Relaxed structures: Im-3m W(110) on Imm2 Cu2GeTe3(010)

14 cells of W(110) on 4 of Cu2GeTe3(010), with [1-13] along [20-1]; the film is strained by +4.4% and −2.3% in the plane and −0.5% along its normal. The learned potential PET-MAD placed the film on the substrate, for up to three pairs of terminations. DFT then relaxed up to 6 Å on each side of the interface, with the rest of the substrate held and the rest of the film rigid, and the same atoms of each slab alone.

The interface (Cu16Ge8Te24W84), relaxed in r2SCAN+rVV10:
132
Lattice="8.5597 5.8861 0 -8.5597 5.8861 0 0 0 38.4" pbc="T T F"
Te -2.147 4.366 7.172
Te 2.133 4.366 7.172
Te -2.147 10.252 7.172
Te 2.133 10.252 7.172
Cu -4.285 5.487 7.852
Cu -0.005 5.487 7.852
Cu 4.275 5.487 7.852
Cu -0.005 11.373 7.852
Ge -2.143 3.132 9.426
Ge 2.137 3.132 9.426
Ge -2.143 9.018 9.426
Ge 2.137 9.018 9.426
Te -0.003 1.495 9.472
Te -4.283 7.381 9.472
Te -0.003 7.381 9.472
Te 4.277 7.381 9.472
Cu 0.002 0.016 11.551
Te -6.418 4.535 11.627
Te -2.138 4.535 11.627
Te 2.141 4.535 11.627
Te 6.421 4.535 11.627
Cu -4.278 5.902 11.551
Cu 0.002 5.902 11.551
Cu 4.282 5.902 11.551
Te -4.313 7.573 13.43
Te 4.307 7.474 13.518
Cu -2.088 2.908 13.623
Cu 2.041 2.922 13.621
Cu -2.096 8.793 13.581
Cu 2.146 8.783 13.571
Te -0.017 1.44 13.694
Te 0.026 7.411 13.651
Ge -4.169 6.067 15.496
Te -6.131 4.348 15.687
Te 6.198 4.343 15.706
Te -2.022 4.522 15.682
Ge 4.127 5.993 15.665
Te 1.978 4.371 15.77
Ge 0.013 0.034 15.989
Ge 0.03 6.332 16.117
Te -4.355 7.348 18.004
Te 4.673 7.537 17.963
Te -0.299 2.161 18.053
Cu 5.368 3.913 18.145
Cu 2.527 3.688 18.186
Cu -2.403 4.117 18.187
Te 0.078 9.154 18.165
Cu 3.037 9.681 18.171
W -0.282 0.288 20.224
W -2.124 2.39 20.229
W -3.959 4.483 20.238
W -0.891 4.942 20.237
W 5.203 5.739 20.203
W -5.796 6.551 20.243
W -2.724 6.982 20.217
W 0.978 2.831 20.308
W 3.995 3.266 20.278
W 2.138 5.354 20.279
W 0.3 7.366 20.289
W 3.328 7.858 20.297
W -1.556 9.585 20.29
W 1.566 9.999 20.307
W -0.602 2.588 22.424
W -2.417 4.704 22.398
W 0.633 5.118 22.433
W 3.677 5.55 22.416
W 6.731 5.975 22.405
W -7.333 6.385 22.435
W -4.261 6.8 22.405
W -1.207 7.222 22.43
W 4.89 8.072 22.425
W -3.048 9.331 22.449
W 0.004 9.756 22.447
W 2.47 3.011 22.464
W -5.485 4.296 22.455
W 1.825 7.66 22.455
W -2.13 2.393 24.643
W -2.739 7.012 24.65
W -0.298 0.291 24.65
W 0.925 2.813 24.657
W 3.987 3.227 24.656
W -3.963 4.496 24.652
W -0.909 4.91 24.651
W 2.152 5.334 24.656
W 5.209 5.76 24.651
W -5.796 6.595 24.655
W 0.316 7.436 24.655
W 3.379 7.857 24.655
W -1.519 9.54 24.655
W 1.535 9.962 24.66
W -0.601 2.602 26.875
W 2.456 3.022 26.875
W -5.492 4.283 26.875
W -2.435 4.704 26.875
W 0.622 5.124 26.875
W 3.679 5.545 26.875
W 6.736 5.965 26.875
W -7.326 6.386 26.875
W -4.269 6.806 26.875
W -1.212 7.226 26.875
W 1.845 7.647 26.875
W 4.902 8.067 26.875
W -3.046 9.329 26.875
W 0.011 9.749 26.875
W -0.292 0.287 29.092
W -2.126 2.389 29.092
W 0.931 2.809 29.092
W 3.988 3.23 29.092
W -3.96 4.491 29.092
W -0.903 4.912 29.092
W 2.154 5.332 29.092
W 5.211 5.752 29.092
W -5.794 6.593 29.092
W -2.737 7.014 29.092
W 0.32 7.434 29.092
W 3.377 7.855 29.092
W -1.514 9.537 29.092
W 1.543 9.957 29.092
W -0.593 2.598 31.229
W 2.464 3.018 31.229
W -5.484 4.279 31.229
W -2.427 4.7 31.229
W 0.63 5.12 31.229
W 3.687 5.541 31.229
W 6.744 5.961 31.229
W -7.318 6.382 31.229
W -4.261 6.802 31.229
W -1.204 7.223 31.229
W 1.853 7.643 31.229
W 4.91 8.063 31.229
W -3.038 9.325 31.229
W 0.019 9.745 31.229

The strained slab of Im-3m W(110) alone (W84), relaxed in r2SCAN+rVV10:
84
Lattice="8.5597 5.8861 0 -8.5597 5.8861 0 0 0 24" pbc="T T F"
W -0.296 0.296 6.532
W -2.131 2.398 6.532
W 0.927 2.818 6.532
W 3.984 3.239 6.532
W -3.965 4.5 6.532
W -0.908 4.92 6.532
W 2.149 5.341 6.532
W 5.207 5.761 6.532
W -5.799 6.603 6.532
W -2.742 7.023 6.532
W 0.315 7.443 6.532
W 3.372 7.864 6.532
W -1.519 9.545 6.532
W 1.538 9.966 6.532
W -0.603 2.608 8.661
W 2.455 3.029 8.661
W -5.494 4.29 8.661
W -2.437 4.71 8.661
W 0.62 5.131 8.661
W 3.678 5.551 8.661
W 6.735 5.972 8.661
W -7.328 6.392 8.661
W -4.271 6.813 8.661
W -1.214 7.233 8.661
W 1.843 7.654 8.661
W 4.9 8.074 8.661
W -3.048 9.335 8.661
W 0.009 9.756 8.661
W -0.298 0.297 10.893
W -2.132 2.399 10.893
W 0.925 2.82 10.893
W 3.982 3.24 10.893
W -3.966 4.501 10.893
W -0.909 4.922 10.893
W 2.148 5.342 10.893
W 5.205 5.762 10.893
W -5.8 6.603 10.893
W -2.743 7.024 10.893
W 0.314 7.444 10.893
W 3.371 7.865 10.893
W -1.52 9.546 10.893
W 1.537 9.967 10.893
W -0.604 2.61 13.115
W 2.453 3.03 13.115
W -5.495 4.292 13.115
W -2.438 4.712 13.115
W 0.619 5.133 13.115
W 3.676 5.553 13.115
W 6.733 5.973 13.115
W -7.329 6.394 13.115
W -4.272 6.814 13.115
W -1.215 7.235 13.115
W 1.842 7.655 13.115
W 4.899 8.076 13.115
W -3.049 9.337 13.115
W 0.008 9.757 13.115
W -0.294 0.295 15.332
W -2.129 2.397 15.332
W 0.928 2.818 15.332
W 3.985 3.238 15.332
W -3.963 4.5 15.332
W -0.906 4.92 15.332
W 2.151 5.34 15.332
W 5.208 5.761 15.332
W -5.797 6.602 15.332
W -2.74 7.022 15.332
W 0.317 7.443 15.332
W 3.374 7.863 15.332
W -1.517 9.545 15.332
W 1.54 9.965 15.332
W -0.596 2.606 17.469
W 2.462 3.026 17.469
W -5.487 4.288 17.469
W -2.43 4.708 17.469
W 0.627 5.129 17.469
W 3.684 5.549 17.469
W 6.741 5.97 17.469
W -7.321 6.39 17.469
W -4.264 6.81 17.469
W -1.207 7.231 17.469
W 1.85 7.651 17.469
W 4.907 8.072 17.469
W -3.041 9.333 17.469
W 0.016 9.754 17.469
